Relaxed structures from a DFT study of Pt on Zr's site in ZrO2 (P21/c)

They can include metastable forms and reference structures, such as a clean host or a free molecule. Learned potentials proposed many of the starting structures, and made any amorphous part.

A periodic cell (O96PtZr47, charge +1, net moment 1 μB), relaxed in HSE06:
144
Lattice="-4.2653 -10.3944 -5.2491 4.2653 -10.3944 5.2491 -11.1837 5.1972 5.2491" pbc="T T T"
Zr -3.367 -10.241 -3.736
O -4.927 -9.062 -2.775
O -4.475 -6.52 -2.501
O -4.498 -11.72 -2.423
O -7.751 -9.492 -1.855
O -2.562 -4.2 -1.876
O -2.592 -14.704 -1.831
O -2.605 -9.508 -1.833
Zr -6.055 -10.605 -1.51
Zr -6.057 -5.434 -1.521
Zr -3.798 -13.224 -1.074
Zr -8.955 -8.018 -1.098
Zr -3.8 -8.024 -1.117
O -2.108 -17.297 -0.778
O -7.259 -12.08 -0.781
O -2.095 -12.109 -0.781
O -12.399 -6.889 -0.771
O -7.252 -6.901 -0.781
O -2.118 -6.864 -0.789
O -0.226 -19.719 -0.211
O -0.216 -14.351 -0.116
O -5.376 -14.335 -0.109
O -10.512 -9.129 -0.124
O -5.371 -9.125 -0.131
O -0.254 -9.121 -0.129
O -0.243 -3.951 -0.111
O -10.538 -3.936 -0.119
O -5.362 -3.915 -0.147
O -10.062 -6.465 0.119
O -4.925 -6.443 0.126
O -4.928 -11.662 0.153
O -3.009 -3.44 0.693
O -3.041 -13.901 0.803
O -8.183 -8.71 0.783
O -3.051 -8.679 0.784
O -13.387 -3.505 0.788
O -8.191 -3.5 0.783
Zr -1.362 -17.988 1.102
Zr -6.49 -12.775 1.106
Zr -1.347 -12.774 1.094
Zr -11.624 -7.593 1.1
Zr -6.483 -7.57 1.106
Zr -1.36 -7.553 1.094
Zr -11.662 -2.382 1.096
Zr -6.497 -2.369 1.097
Zr -1.261 -2.377 1.168
Zr -4.256 -15.378 1.539
Zr 0.895 -15.382 1.519
Zr -9.389 -10.186 1.521
Zr -4.251 -10.17 1.525
Zr 0.823 -10.144 1.479
Zr -9.399 -4.981 1.523
Zr 0.912 -4.987 1.528
Zr -4.227 -4.938 1.501
Zr -4.243 0.214 1.521
O -2.549 -16.515 1.847
O -2.533 -11.282 1.831
O -7.694 -6.101 1.843
O -2.543 -6.063 1.827
O -7.698 -0.898 1.833
O -2.524 -0.898 1.803
O -7.698 -11.312 1.85
O -12.811 -6.105 1.851
O -5.823 -14.261 2.509
O -0.669 -14.254 2.511
O -10.961 -9.088 2.505
O -5.818 -9.058 2.506
O -0.67 -9.046 2.5
O -10.972 -3.863 2.501
O -5.811 -3.855 2.485
O -0.647 -3.853 2.523
O -5.82 1.334 2.501
O -5.378 -16.923 2.746
O -10.518 -11.785 2.729
O -0.205 -11.718 2.737
O -10.495 -6.545 2.746
O -10.53 -1.322 2.746
O -5.363 -1.326 2.731
O -5.363 -11.728 2.76
O -5.355 -6.514 2.756
O -0.232 -6.517 2.752
O -8.648 -14.676 3.374
O -3.49 -14.699 3.414
O -8.633 -9.501 3.408
O -3.485 -9.487 3.408
O 1.635 -9.45 3.379
O -8.634 -4.29 3.4
O -3.464 -4.25 3.367
O -8.636 0.91 3.406
Zr -6.937 -15.816 3.73
Zr -12.075 -10.637 3.719
Zr -6.939 -10.631 3.733
Zr -1.792 -10.605 3.724
Zr -12.086 -5.425 3.711
Zr -6.938 -5.416 3.721
Zr -1.795 -5.407 3.728
Zr -12.081 -0.211 3.727
Zr -6.94 -0.199 3.716
Zr 0.407 -13.22 4.114
Zr -9.835 -8.027 4.141
Zr -4.694 -8.014 4.146
Zr -9.854 -2.817 4.134
Zr -4.695 -2.805 4.14
Zr -9.858 -13.256 4.163
Zr -4.696 -13.214 4.155
Zr 0.436 -7.977 4.171
Zr -9.857 2.406 4.203
O 2.327 -11.855 4.383
O -8.156 -12.105 4.472
O -2.98 -12.092 4.459
O -8.137 -6.891 4.478
O -2.996 -6.878 4.464
O -8.154 -1.689 4.454
O -6.27 -9.131 5.135
O -1.125 -9.128 5.128
O -6.255 -3.936 5.122
O -0.63 -11.659 5.348
O -10.966 -11.71 5.371
O -5.818 -11.665 5.379
O -10.954 -6.459 5.366
O -5.808 -6.481 5.408
O -0.657 -6.469 5.376
O -10.957 -1.273 5.371
O -5.816 -1.264 5.356
O -10.799 3.719 5.605
O -9.072 -8.702 6.021
O -3.93 -8.7 6.024
O 1.207 -8.693 6.026
O -9.093 -3.521 6.005
O -3.926 -3.516 6.015
O -9.024 1.628 6.024
Zr -7.369 -7.616 6.34
Zr -7.404 -2.368 6.308
Zr -2.232 -7.588 6.351
Zr -5.131 -10.17 6.786
Zr -5.117 -4.985 6.763
O -8.592 -11.288 7.093
O -8.61 -6.101 7.077
O -3.455 -6.119 7.097
O -8.594 -0.932 7.1
O -6.821 -3.904 7.735
O -6.687 -9.022 7.763
O -6.31 -6.438 8.1
Pt -7.895 -5.281 8.704

A periodic cell (O96PtZr47), relaxed in HSE06:
144
Lattice="-4.2653 -10.3944 -5.2491 4.2653 -10.3944 5.2491 -11.1837 5.1972 5.2491" pbc="T T T"
Zr -3.369 -10.237 -3.736
O -4.93 -9.057 -2.766
O -4.473 -6.523 -2.499
O -4.5 -11.705 -2.439
O -2.584 -4.279 -1.858
O -2.599 -14.703 -1.83
O -7.756 -9.485 -1.838
O -2.605 -9.511 -1.83
Zr -6.06 -10.61 -1.508
Zr -6.029 -5.4 -1.518
Zr -3.81 -13.216 -1.095
Zr -8.947 -8.008 -1.096
Zr -3.801 -8.026 -1.115
O -2.103 -17.309 -0.787
O -7.266 -12.083 -0.768
O -2.096 -12.111 -0.789
O -12.389 -6.901 -0.782
O -7.244 -6.884 -0.782
O -2.105 -6.892 -0.795
O -0.229 -19.71 -0.191
O -0.218 -14.353 -0.121
O -5.38 -14.328 -0.117
O -10.507 -9.129 -0.124
O -5.374 -9.121 -0.125
O -0.249 -9.13 -0.124
O -0.225 -3.967 -0.119
O -10.536 -3.938 -0.12
O -5.345 -3.902 -0.139
O -4.93 -11.661 0.148
O -10.06 -6.462 0.122
O -4.917 -6.441 0.125
O -3.01 -3.453 0.73
O -3.048 -13.895 0.794
O -8.184 -8.698 0.791
O -3.055 -8.683 0.789
O -13.382 -3.504 0.79
O -8.19 -3.504 0.783
Zr -1.36 -17.99 1.105
Zr -6.494 -12.777 1.108
Zr -1.347 -12.78 1.101
Zr -11.628 -7.594 1.097
Zr -6.481 -7.566 1.102
Zr -1.359 -7.556 1.096
Zr -11.66 -2.386 1.093
Zr -6.482 -2.377 1.088
Zr -1.295 -2.324 1.093
Zr -4.247 -15.375 1.534
Zr 0.894 -15.386 1.525
Zr -9.391 -10.182 1.523
Zr -4.253 -10.171 1.528
Zr 0.827 -10.151 1.5
Zr -9.399 -4.981 1.527
Zr 0.898 -4.972 1.524
Zr -4.234 -4.934 1.497
Zr -4.245 0.218 1.525
O -2.533 -16.495 1.84
O -7.697 -11.303 1.848
O -2.543 -11.289 1.834
O -12.802 -6.097 1.845
O -7.694 -6.099 1.847
O -2.543 -6.064 1.821
O -7.693 -0.899 1.832
O -2.545 -0.888 1.849
O -5.819 -14.262 2.507
O -0.65 -14.242 2.501
O -10.961 -9.083 2.504
O -5.82 -9.058 2.507
O -0.685 -9.044 2.499
O -10.97 -3.866 2.504
O -5.817 -3.858 2.491
O -0.654 -3.84 2.504
O -5.821 1.337 2.502
O -5.371 -16.922 2.746
O -10.516 -11.771 2.736
O -0.216 -11.707 2.734
O -10.52 -1.332 2.746
O -5.364 -1.33 2.739
O -5.367 -11.73 2.759
O -10.492 -6.546 2.752
O -5.359 -6.519 2.755
O -0.23 -6.519 2.75
O -8.649 -14.685 3.386
O -3.481 -14.69 3.411
O -8.636 -9.502 3.415
O -3.489 -9.491 3.411
O 1.593 -9.494 3.419
O -8.636 -4.296 3.409
O -3.476 -4.262 3.382
O -8.636 0.906 3.406
Zr -6.938 -15.819 3.728
Zr -12.081 -10.635 3.718
Zr -6.942 -10.632 3.736
Zr -1.789 -10.611 3.729
Zr -12.086 -5.428 3.715
Zr -6.937 -5.42 3.726
Zr -1.79 -5.399 3.718
Zr -12.078 -0.221 3.726
Zr -6.941 -0.202 3.716
Zr 0.534 -13.155 4.124
Zr -9.837 -8.026 4.149
Zr -4.694 -8.015 4.148
Zr -9.852 -2.82 4.144
Zr -4.698 -2.81 4.148
Zr -9.872 -13.264 4.166
Zr -4.695 -13.216 4.155
Zr 0.438 -7.99 4.166
Zr -9.869 2.408 4.194
O 2.273 -11.98 4.409
O -8.154 -12.113 4.464
O -2.991 -12.088 4.461
O -8.136 -6.897 4.482
O -2.992 -6.88 4.458
O -8.151 -1.695 4.456
O -6.268 -9.134 5.136
O -1.13 -9.121 5.127
O -6.259 -3.939 5.126
O -10.967 -11.71 5.372
O -5.816 -11.667 5.378
O -0.648 -11.646 5.359
O -10.956 -6.465 5.372
O -5.808 -6.48 5.405
O -0.657 -6.459 5.374
O -10.955 -1.281 5.374
O -5.817 -1.263 5.363
O -10.774 3.731 5.59
O -9.077 -8.699 6.036
O -3.93 -8.696 6.027
O 1.193 -8.674 6.047
O -9.094 -3.516 6.026
O -3.935 -3.51 6.03
O -9.021 1.633 6.026
Zr -2.228 -7.582 6.347
Zr -7.403 -2.365 6.323
Zr -7.37 -7.61 6.359
Zr -5.126 -10.174 6.785
Zr -5.132 -4.988 6.774
O -8.581 -11.293 7.081
O -8.616 -6.111 7.079
O -3.45 -6.112 7.092
O -8.594 -0.922 7.098
O -6.803 -3.885 7.74
O -6.69 -9.038 7.759
O -6.301 -6.457 8.082
Pt -7.9 -5.292 8.706

A periodic cell (O96PtZr47, charge -2), relaxed in HSE06:
144
Lattice="-4.2653 -10.3944 -5.2491 4.2653 -10.3944 5.2491 -11.1837 5.1972 5.2491" pbc="T T T"
Zr -3.362 -10.148 -3.714
O -4.956 -9.068 -2.734
O -4.502 -11.72 -2.504
O -4.491 -6.554 -2.51
O -2.624 -14.684 -1.831
O -7.774 -9.516 -1.812
O -2.611 -9.499 -1.834
O -2.668 -4.402 -1.808
Zr -6.06 -10.626 -1.522
Zr -6.053 -5.42 -1.536
Zr -3.82 -13.2 -1.105
Zr -8.966 -8.017 -1.097
Zr -3.809 -8.017 -1.09
O -2.099 -17.302 -0.8
O -7.258 -12.104 -0.78
O -2.113 -12.082 -0.794
O -12.377 -6.917 -0.813
O -7.238 -6.924 -0.814
O -2.087 -6.94 -0.792
O -0.174 -19.369 -0.082
O -5.38 -14.326 -0.133
O -0.248 -14.306 -0.127
O -10.535 -9.133 -0.117
O -5.383 -9.137 -0.112
O -0.221 -9.133 -0.116
O -5.408 -3.953 -0.12
O -10.512 -3.938 -0.121
O -0.235 -3.943 -0.123
O -4.93 -11.66 0.123
O -10.061 -6.463 0.124
O -4.914 -6.472 0.105
O -3.063 -13.868 0.792
O -8.207 -8.674 0.804
O -3.051 -8.697 0.802
O -13.314 -3.511 0.778
O -8.209 -3.468 0.813
O -3.077 -3.516 0.798
Zr -1.338 -17.956 1.105
Zr -6.517 -12.785 1.096
Zr -1.334 -12.766 1.087
Zr -11.662 -7.57 1.089
Zr -6.491 -7.581 1.091
Zr -1.315 -7.602 1.107
Zr -11.638 -2.385 1.096
Zr -6.489 -2.375 1.1
Zr -1.382 -2.391 1.075
Zr -4.254 -15.363 1.52
Zr 0.908 -15.372 1.512
Zr -9.414 -10.17 1.534
Zr -4.252 -10.182 1.533
Zr -9.403 -4.979 1.527
Zr -4.256 -4.999 1.523
Zr 0.905 -4.958 1.512
Zr -4.259 0.221 1.537
Zr 1.019 -10.225 1.584
O -2.532 -16.439 1.815
O -7.693 -11.282 1.828
O -2.542 -11.286 1.832
O -12.842 -6.083 1.839
O -7.671 -6.058 1.788
O -2.533 -6.103 1.822
O -7.691 -0.876 1.818
O -2.622 -0.963 1.886
O -0.685 -14.268 2.49
O -5.807 -14.247 2.503
O -5.823 -9.06 2.502
O -0.662 -9.054 2.531
O -10.972 -9.028 2.506
O -10.972 -3.864 2.507
O -5.817 -3.867 2.493
O -0.684 -3.855 2.491
O -5.831 1.338 2.513
O -5.332 -16.931 2.748
O -0.218 -11.755 2.735
O -10.507 -6.516 2.745
O -5.353 -6.545 2.709
O -0.205 -6.53 2.744
O -5.386 -1.337 2.748
O -10.508 -11.65 2.762
O -5.364 -11.726 2.752
O -10.508 -1.349 2.751
O -8.602 -14.707 3.42
O -3.499 -14.703 3.43
O -8.652 -9.52 3.42
O -3.493 -9.514 3.421
O -8.661 -4.331 3.443
O -3.495 -4.319 3.41
O -8.661 0.897 3.413
O 1.58 -9.614 3.569
Zr -6.926 -15.816 3.711
Zr -12.087 -10.597 3.731
Zr -6.935 -10.612 3.726
Zr -1.763 -10.607 3.715
Zr -12.066 -5.411 3.735
Zr -6.929 -5.426 3.71
Zr -1.78 -5.424 3.712
Zr -12.086 -0.226 3.726
Zr -6.952 -0.215 3.721
Zr -9.83 -13.222 4.095
Zr 0.437 -13.248 4.134
Zr -4.696 -8.013 4.146
Zr -9.886 2.427 4.087
Zr -4.689 -13.204 4.155
Zr -9.828 -8.005 4.153
Zr 0.454 -8.025 4.165
Zr -9.843 -2.821 4.168
Zr -4.699 -2.836 4.157
O 2.192 -12.32 4.348
O -8.116 -12.103 4.448
O -8.079 -6.98 4.358
O -2.969 -6.921 4.436
O -8.13 -1.713 4.435
O -2.972 -12.104 4.452
Pt 3.072 -10.574 4.522
O -6.245 -9.144 5.125
O -1.128 -9.139 5.143
O -6.278 -3.933 5.095
O -5.789 -6.444 5.284
O -5.798 -11.661 5.374
O -0.646 -11.666 5.364
O -10.956 -11.619 5.369
O -10.958 -6.461 5.362
O -0.657 -6.453 5.367
O -10.953 -1.263 5.371
O -5.8 -1.259 5.37
O -10.9 3.925 5.395
O -9.09 -8.701 6.041
O -3.939 -8.676 6.043
O -3.927 -3.504 6.021
O -9.098 1.73 6.039
O 1.168 -8.627 6.112
O -9.105 -3.429 6.098
Zr -2.23 -7.567 6.348
Zr -7.348 -7.545 6.358
Zr -7.358 -2.369 6.361
Zr -5.146 -10.166 6.78
O -8.546 -6.085 6.844
Zr -5.187 -5.006 6.802
O -3.36 -6.047 7.049
O -8.575 -11.306 7.075
O -8.561 -0.853 7.075
O -6.543 -3.713 7.668
O -6.757 -9.108 7.756
O -6.016 -6.672 7.814

A periodic cell (O96PtZr47, charge +1, net moment 1 μB), relaxed in DD-r2SCAN (20.6% exact exchange):
144
Lattice="-4.2734 -10.3983 -5.2344 4.2734 -10.3983 5.2344 -11.1317 5.1992 5.2344" pbc="T T T"
Zr -3.378 -10.249 -3.727
O -4.934 -9.067 -2.759
O -4.464 -6.527 -2.501
O -4.489 -11.729 -2.423
O -2.572 -4.209 -1.856
O -2.61 -14.735 -1.804
O -7.754 -9.522 -1.83
O -2.623 -9.533 -1.809
Zr -6.042 -10.606 -1.506
Zr -6.048 -5.437 -1.519
Zr -3.794 -13.225 -1.068
Zr -8.937 -8.019 -1.095
Zr -3.797 -8.022 -1.113
O -2.087 -17.331 -0.798
O -7.224 -12.109 -0.799
O -2.076 -12.137 -0.797
O -12.353 -6.914 -0.789
O -7.218 -6.932 -0.8
O -2.102 -6.886 -0.804
O -0.237 -19.719 -0.201
O -0.225 -14.356 -0.109
O -5.37 -14.344 -0.102
O -10.492 -9.136 -0.117
O -5.364 -9.133 -0.124
O -0.262 -9.126 -0.122
O -0.254 -3.951 -0.105
O -10.517 -3.941 -0.112
O -5.361 -3.924 -0.138
O -4.906 -11.667 0.146
O -10.027 -6.467 0.113
O -4.904 -6.447 0.119
O -3.013 -3.43 0.707
O -3.048 -13.884 0.822
O -8.175 -8.692 0.8
O -3.057 -8.661 0.803
O -13.364 -3.485 0.805
O -8.184 -3.479 0.801
Zr -1.349 -18.005 1.094
Zr -6.467 -12.787 1.104
Zr -1.338 -12.785 1.092
Zr -11.589 -7.601 1.097
Zr -6.461 -7.581 1.102
Zr -1.351 -7.562 1.092
Zr -11.625 -2.389 1.094
Zr -6.476 -2.377 1.096
Zr -1.255 -2.389 1.17
Zr -4.24 -15.391 1.535
Zr 0.897 -15.391 1.513
Zr -9.36 -10.196 1.518
Zr -4.235 -10.181 1.521
Zr 0.825 -10.154 1.479
Zr -9.37 -4.99 1.519
Zr -4.214 -4.951 1.5
Zr 0.913 -4.996 1.524
Zr -4.228 0.208 1.516
O -2.518 -16.502 1.82
O -7.653 -11.294 1.826
O -2.503 -11.264 1.806
O -12.757 -6.086 1.825
O -7.65 -6.083 1.817
O -2.513 -6.046 1.805
O -7.653 -0.875 1.807
O -2.496 -0.882 1.776
O -5.804 -14.266 2.508
O -0.668 -14.263 2.51
O -10.929 -9.088 2.504
O -5.801 -9.06 2.505
O -0.668 -9.051 2.499
O -10.94 -3.863 2.501
O -5.793 -3.857 2.485
O -0.643 -3.857 2.524
O -5.802 1.335 2.5
O -5.344 -16.934 2.733
O -10.469 -11.788 2.716
O -5.331 -11.736 2.746
O -0.191 -11.73 2.724
O -10.451 -6.549 2.732
O -5.322 -6.52 2.741
O -0.214 -6.526 2.738
O -10.484 -1.325 2.733
O -5.333 -1.331 2.719
O -8.624 -14.703 3.385
O -3.486 -14.731 3.426
O -8.612 -9.526 3.417
O -3.481 -9.516 3.42
O 1.623 -9.478 3.389
O -8.614 -4.315 3.408
O -3.458 -4.276 3.379
O -8.617 0.886 3.416
Zr -6.902 -15.817 3.719
Zr -12.025 -10.635 3.71
Zr -6.904 -10.63 3.722
Zr -1.773 -10.606 3.714
Zr -12.039 -5.422 3.701
Zr -6.903 -5.413 3.71
Zr -1.773 -5.407 3.72
Zr -12.031 -0.205 3.717
Zr -6.906 -0.196 3.706
Zr -4.669 -13.216 4.143
Zr 0.406 -13.228 4.106
Zr -9.794 -8.024 4.13
Zr -4.667 -8.013 4.135
Zr -9.812 -2.815 4.122
Zr -4.668 -2.802 4.13
Zr -9.815 -13.255 4.15
Zr 0.45 -7.98 4.157
Zr -9.814 2.411 4.187
O -8.101 -12.131 4.442
O -2.938 -12.124 4.425
O 2.328 -11.866 4.365
O -8.084 -6.912 4.449
O -2.955 -6.906 4.432
O -8.098 -1.714 4.422
O -6.24 -9.138 5.126
O -1.109 -9.136 5.12
O -6.225 -3.941 5.113
O -10.907 -11.707 5.349
O -0.603 -11.665 5.329
O -10.896 -6.459 5.346
O -10.899 -1.27 5.35
O -5.772 -1.263 5.336
O -5.774 -11.669 5.358
O -5.765 -6.482 5.385
O -0.63 -6.469 5.356
O -10.754 3.727 5.574
O -9.039 -8.684 6.021
O -3.914 -8.681 6.028
O 1.209 -8.676 6.03
O -9.057 -3.506 6.007
O -3.911 -3.493 6.02
O -8.993 1.649 6.026
Zr -7.323 -7.621 6.325
Zr -2.201 -7.597 6.334
Zr -7.356 -2.375 6.291
Zr -5.08 -4.993 6.747
Zr -5.094 -10.18 6.765
O -8.526 -11.27 7.055
O -8.546 -6.089 7.05
O -3.4 -6.098 7.057
O -8.527 -0.911 7.061
O -6.647 -9.024 7.747
O -6.774 -3.897 7.719
O -6.25 -6.441 8.069
Pt -7.836 -5.276 8.681

A periodic cell (O96PtZr47), relaxed in DD-r2SCAN (20.6% exact exchange):
144
Lattice="-4.2734 -10.3983 -5.2344 4.2734 -10.3983 5.2344 -11.1317 5.1992 5.2344" pbc="T T T"
Zr -3.379 -10.246 -3.726
O -4.938 -9.062 -2.749
O -4.464 -6.531 -2.499
O -4.492 -11.714 -2.439
O -2.619 -14.734 -1.804
O -7.76 -9.514 -1.813
O -2.624 -9.538 -1.804
O -2.601 -4.302 -1.834
Zr -6.049 -10.611 -1.503
Zr -6.019 -5.401 -1.515
Zr -3.807 -13.217 -1.09
Zr -8.929 -8.009 -1.093
Zr -3.799 -8.025 -1.11
O -2.084 -17.343 -0.805
O -7.234 -12.112 -0.783
O -2.079 -12.141 -0.806
O -12.343 -6.928 -0.799
O -7.211 -6.912 -0.8
O -2.088 -6.918 -0.811
O -0.243 -19.715 -0.18
O -0.228 -14.359 -0.115
O -5.375 -14.337 -0.11
O -10.487 -9.137 -0.118
O -5.368 -9.129 -0.117
O -0.258 -9.136 -0.117
O -0.234 -3.969 -0.113
O -10.516 -3.944 -0.113
O -5.34 -3.909 -0.132
O -4.91 -11.666 0.142
O -10.026 -6.464 0.116
O -4.896 -6.445 0.118
O -3.015 -3.439 0.745
O -3.055 -13.878 0.813
O -8.176 -8.68 0.808
O -3.062 -8.665 0.808
O -13.361 -3.483 0.808
O -8.182 -3.485 0.799
Zr -1.349 -18.008 1.099
Zr -6.472 -12.789 1.106
Zr -1.339 -12.792 1.098
Zr -11.592 -7.602 1.094
Zr -6.459 -7.576 1.099
Zr -1.351 -7.567 1.094
Zr -11.624 -2.394 1.091
Zr -6.46 -2.386 1.085
Zr -1.289 -2.331 1.09
Zr -4.23 -15.389 1.529
Zr 0.894 -15.397 1.52
Zr -9.363 -10.192 1.519
Zr -4.238 -10.182 1.525
Zr 0.827 -10.161 1.497
Zr -9.37 -4.989 1.523
Zr 0.897 -4.981 1.52
Zr -4.22 -4.945 1.494
Zr -4.231 0.211 1.521
O -2.503 -16.482 1.813
O -7.653 -11.285 1.824
O -2.513 -11.271 1.808
O -12.747 -6.078 1.82
O -7.651 -6.082 1.823
O -2.513 -6.046 1.797
O -7.649 -0.879 1.806
O -2.519 -0.872 1.83
O -5.802 -14.268 2.507
O -0.648 -14.249 2.5
O -10.93 -9.085 2.504
O -5.804 -9.061 2.507
O -0.68 -9.049 2.499
O -10.939 -3.866 2.503
O -5.8 -3.86 2.491
O -0.651 -3.842 2.503
O -5.804 1.338 2.5
O -5.34 -16.932 2.732
O -10.469 -11.776 2.723
O -5.336 -11.739 2.745
O -0.201 -11.717 2.722
O -10.448 -6.551 2.738
O -5.326 -6.524 2.741
O -0.213 -6.526 2.737
O -10.474 -1.336 2.732
O -5.333 -1.335 2.726
O -8.628 -14.714 3.398
O -3.476 -14.722 3.421
O -8.617 -9.528 3.426
O -3.485 -9.519 3.422
O 1.591 -9.518 3.426
O -8.616 -4.321 3.417
O -3.471 -4.288 3.392
O -8.617 0.881 3.415
Zr -6.905 -15.821 3.717
Zr -12.033 -10.635 3.709
Zr -6.908 -10.632 3.726
Zr -1.771 -10.613 3.719
Zr -12.039 -5.426 3.705
Zr -6.903 -5.418 3.716
Zr -1.77 -5.398 3.708
Zr -12.03 -0.217 3.716
Zr -6.907 -0.199 3.706
Zr -4.669 -13.219 4.143
Zr 0.542 -13.158 4.114
Zr -9.797 -8.024 4.138
Zr -4.668 -8.014 4.137
Zr -9.812 -2.818 4.132
Zr -4.672 -2.808 4.137
Zr -9.832 -13.264 4.154
Zr 0.451 -7.991 4.154
Zr -9.827 2.411 4.179
O -8.1 -12.14 4.433
O -2.952 -12.119 4.428
O 2.289 -12 4.383
O -2.952 -6.907 4.426
O -8.096 -1.72 4.425
O -8.084 -6.918 4.454
O -6.24 -9.141 5.128
O -1.115 -9.129 5.118
O -6.231 -3.944 5.118
O -0.622 -11.652 5.339
O -5.775 -1.263 5.343
O -10.91 -11.71 5.351
O -5.774 -11.672 5.356
O -10.899 -6.466 5.351
O -5.766 -6.482 5.385
O -0.629 -6.461 5.353
O -10.898 -1.28 5.353
O -10.722 3.739 5.561
O -9.047 -8.68 6.039
O -3.914 -8.678 6.03
O 1.196 -8.659 6.049
O -9.06 -3.501 6.026
O -3.92 -3.489 6.035
O -8.989 1.651 6.028
Zr -7.326 -7.619 6.343
Zr -2.198 -7.591 6.33
Zr -7.357 -2.372 6.306
Zr -5.089 -10.186 6.765
Zr -5.096 -4.995 6.758
O -8.514 -11.274 7.041
O -8.554 -6.097 7.05
O -3.398 -6.092 7.053
O -8.528 -0.903 7.06
O -6.651 -9.042 7.743
O -6.762 -3.88 7.727
O -6.248 -6.462 8.053
Pt -7.847 -5.296 8.685

A periodic cell (O96PtZr47, charge -2), relaxed in DD-r2SCAN (20.6% exact exchange):
144
Lattice="-4.2734 -10.3983 -5.2344 4.2734 -10.3983 5.2344 -11.1317 5.1992 5.2344" pbc="T T T"
Zr -3.368 -10.156 -3.702
O -4.961 -9.07 -2.719
O -4.493 -11.725 -2.503
O -4.481 -6.557 -2.507
O -2.643 -14.715 -1.801
O -7.776 -9.539 -1.785
O -2.63 -9.529 -1.803
O -2.687 -4.426 -1.778
Zr -6.049 -10.626 -1.514
Zr -6.041 -5.416 -1.527
Zr -3.816 -13.199 -1.1
Zr -8.947 -8.012 -1.091
Zr -3.805 -8.015 -1.085
O -2.08 -17.33 -0.816
O -7.226 -12.13 -0.79
O -2.092 -12.112 -0.81
O -2.067 -6.968 -0.811
O -12.328 -6.944 -0.827
O -7.205 -6.948 -0.827
O -0.181 -19.384 -0.076
O -5.374 -14.333 -0.122
O -0.254 -14.316 -0.117
O -10.512 -9.137 -0.107
O -5.376 -9.141 -0.102
O -0.228 -9.14 -0.105
O -5.399 -3.954 -0.11
O -10.491 -3.94 -0.111
O -0.243 -3.946 -0.112
O -4.909 -11.661 0.119
O -10.026 -6.461 0.12
O -4.895 -6.47 0.102
O -3.068 -13.849 0.813
O -3.058 -8.674 0.823
O -8.2 -8.649 0.828
O -13.294 -3.482 0.805
O -3.081 -3.488 0.814
O -8.201 -3.443 0.835
Zr -1.33 -17.968 1.103
Zr -6.494 -12.794 1.098
Zr -1.326 -12.775 1.087
Zr -11.623 -7.577 1.089
Zr -6.469 -7.586 1.093
Zr -1.308 -7.608 1.106
Zr -11.599 -2.389 1.095
Zr -6.466 -2.38 1.1
Zr -1.371 -2.394 1.072
Zr -4.238 -15.373 1.518
Zr 0.908 -15.382 1.511
Zr -9.383 -10.178 1.533
Zr -4.237 -10.189 1.532
Zr -9.372 -4.984 1.525
Zr -4.239 -5.001 1.52
Zr 0.904 -4.965 1.511
Zr -4.243 0.217 1.535
Zr 1.023 -10.229 1.575
O -2.503 -16.425 1.793
O -7.647 -11.259 1.806
O -2.511 -11.264 1.808
O -12.781 -6.059 1.815
O -2.503 -6.077 1.797
O -7.626 -6.032 1.766
O -7.644 -0.851 1.795
O -2.598 -0.948 1.874
O -5.789 -14.251 2.506
O -0.682 -14.268 2.494
O -5.805 -9.06 2.506
O -0.659 -9.053 2.53
O -10.94 -9.028 2.509
O -10.939 -3.862 2.509
O -5.799 -3.866 2.498
O -0.681 -3.85 2.493
O -5.812 1.342 2.514
O -5.303 -16.938 2.735
O -0.198 -11.757 2.721
O -5.332 -11.732 2.74
O -10.46 -6.52 2.733
O -5.322 -6.547 2.7
O -0.188 -6.532 2.732
O -10.462 -1.349 2.739
O -5.353 -1.339 2.737
O -10.464 -11.657 2.751
O -8.588 -14.736 3.439
O -3.494 -14.732 3.443
O -8.637 -9.553 3.44
O -3.487 -9.54 3.435
O -3.487 -4.339 3.42
O -8.639 0.875 3.427
O -8.643 -4.358 3.46
O 1.576 -9.632 3.563
Zr -6.895 -15.816 3.703
Zr -12.038 -10.595 3.723
Zr -6.902 -10.61 3.721
Zr -1.743 -10.604 3.707
Zr -12.017 -5.407 3.727
Zr -6.898 -5.423 3.708
Zr -1.76 -5.419 3.705
Zr -12.039 -0.219 3.719
Zr -6.916 -0.21 3.714
Zr -9.794 -13.219 4.09
Zr -4.661 -13.203 4.145
Zr 0.451 -13.243 4.123
Zr -9.785 -8.001 4.143
Zr -4.67 -8.009 4.138
Zr -9.843 2.431 4.082
Zr 0.47 -8.024 4.152
Zr -9.801 -2.814 4.158
Zr -4.673 -2.831 4.15
O 2.224 -12.341 4.305
O -8.016 -7.017 4.32
O -8.056 -12.133 4.417
O -2.929 -12.132 4.421
O -2.929 -6.943 4.406
O -8.073 -1.738 4.402
Pt 3.08 -10.584 4.498
O -6.217 -9.147 5.122
O -1.111 -9.142 5.136
O -6.25 -3.934 5.094
O -0.616 -11.667 5.344
O -10.896 -11.624 5.35
O -10.899 -6.462 5.343
O -0.628 -6.453 5.348
O -5.746 -6.444 5.271
O -5.753 -11.661 5.355
O -10.898 -1.259 5.351
O -5.757 -1.256 5.353
O -10.843 3.931 5.373
O -3.921 -8.656 6.047
O -3.912 -3.483 6.03
O -9.068 1.757 6.049
O -9.063 -8.668 6.056
O 1.179 -8.619 6.108
O -9.081 -3.394 6.103
Zr -7.303 -7.551 6.345
Zr -2.201 -7.571 6.333
Zr -7.315 -2.375 6.347
Zr -5.107 -10.174 6.764
O -8.457 -6.032 6.774
Zr -5.156 -5.01 6.792
O -8.505 -11.279 7.035
O -3.315 -6.027 7.015
O -8.493 -0.825 7.035
O -6.714 -9.107 7.745
O -6.51 -3.713 7.662
O -5.972 -6.676 7.798
